Relaxed surfaces of CdHf (P4mm)

Miller indices refer to the conventional cell with roughly a = 3.1 Å, c = 27.4 Å. A slab's termination, or an adsorbate's site, needn't be the most stable one. Unless it was free, the lattice is the bulk crystal's, which may come from another functional.

A (001) slab (6 Cd and 6 Hf atoms), relaxed in r2SCAN with the first 6 atoms held:
12
Lattice="3.0652 0 0 0 3.0652 0 0 0 40.0279" pbc="T T F"
Cd 1.533 1.533 6.357
Hf 0 0 8.57
Hf 1.533 1.533 10.755
Cd 0 0 13.111
Hf 1.533 1.533 15.472
Hf 0 0 17.632
Cd 1.533 1.533 19.997
Cd 0 0 22.224
Hf 1.533 1.533 24.579
Hf 0 0 26.749
Cd 1.533 1.533 29.027
Cd 0 0 31.195

A (001) slab with O added as an adsorbate (24 Cd, 24 Hf and 1 O atoms), relaxed in r2SCAN with the first 24 atoms held:
49
Lattice="6.1305 0 0 0 6.1305 0 0 0 40.0279" pbc="T T F"
Cd 0 0 6.332
Cd 3.065 0 6.332
Cd 0 3.065 6.332
Cd 3.065 3.065 6.332
Cd 1.533 1.533 8.499
Cd 4.598 1.533 8.499
Cd 1.533 4.598 8.499
Cd 4.598 4.598 8.499
Hf 0 0 10.777
Hf 3.065 0 10.777
Hf 0 3.065 10.777
Hf 3.065 3.065 10.777
Hf 1.533 1.533 12.957
Hf 4.598 1.533 12.957
Hf 1.533 4.598 12.957
Hf 4.598 4.598 12.957
Cd 0 0 15.309
Cd 3.065 0 15.309
Cd 0 3.065 15.309
Cd 3.065 3.065 15.309
Cd 1.533 1.533 17.536
Cd 4.598 1.533 17.536
Cd 1.533 4.598 17.536
Cd 4.598 4.598 17.536
Hf 0 0 19.894
Hf 3.065 0 19.895
Hf 0 3.065 19.895
Hf 3.065 3.065 19.897
Hf 1.533 1.533 22.058
Hf 4.598 1.533 22.058
Hf 1.533 4.598 22.058
Hf 4.598 4.598 22.058
Cd 0 0 24.433
Cd 3.065 0 24.438
Cd 0 3.065 24.438
Cd 3.065 3.065 24.429
Hf 1.536 1.536 26.809
Hf 4.594 1.536 26.809
Hf 1.536 4.594 26.809
Hf 4.594 4.594 26.809
Hf 3.065 0 28.924
Hf 0 3.065 28.924
Hf 3.065 3.065 28.978
Hf 0 0 29.081
O 0 0 31.199
Cd 1.631 1.631 31.282
Cd 4.499 1.631 31.282
Cd 1.631 4.499 31.282
Cd 4.499 4.499 31.282

A (001) slab with O added as an adsorbate (24 Cd, 24 Hf and 1 O atoms), relaxed in r2SCAN with the first 24 atoms held:
49
Lattice="6.1305 0 0 0 6.1305 0 0 0 40.0279" pbc="T T F"
Cd 1.533 1.533 6.357
Cd 4.598 1.533 6.357
Cd 1.533 4.598 6.357
Cd 4.598 4.598 6.357
Hf 0 0 8.57
Hf 3.065 0 8.57
Hf 0 3.065 8.57
Hf 3.065 3.065 8.57
Hf 1.533 1.533 10.755
Hf 4.598 1.533 10.755
Hf 1.533 4.598 10.755
Hf 4.598 4.598 10.755
Cd 0 0 13.111
Cd 3.065 0 13.111
Cd 0 3.065 13.111
Cd 3.065 3.065 13.111
Hf 1.533 1.533 15.472
Hf 4.598 1.533 15.472
Hf 1.533 4.598 15.472
Hf 4.598 4.598 15.472
Hf 0 0 17.632
Hf 3.065 0 17.632
Hf 0 3.065 17.632
Hf 3.065 3.065 17.632
Cd 1.533 1.533 19.994
Cd 4.598 1.533 19.992
Cd 1.533 4.598 19.992
Cd 4.598 4.598 19.996
Cd 3.066 3.066 22.206
Cd 6.13 3.066 22.206
Cd 3.066 6.13 22.206
Cd 6.13 6.13 22.206
Hf 1.533 1.533 24.549
Hf 4.598 1.533 24.564
Hf 1.533 4.598 24.564
Hf 4.598 4.598 24.566
Hf 3.067 3.067 26.734
Hf 6.128 3.067 26.734
Hf 3.067 6.128 26.734
Hf 6.128 6.128 26.734
Cd 4.598 4.598 28.927
Cd 1.533 1.533 29.03
Cd 4.598 1.533 29.065
Cd 1.533 4.598 29.065
Cd 3.145 3.145 31.289
Cd 6.05 3.145 31.289
Cd 3.145 6.05 31.289
Cd 6.05 6.05 31.289
O 1.533 1.533 31.499
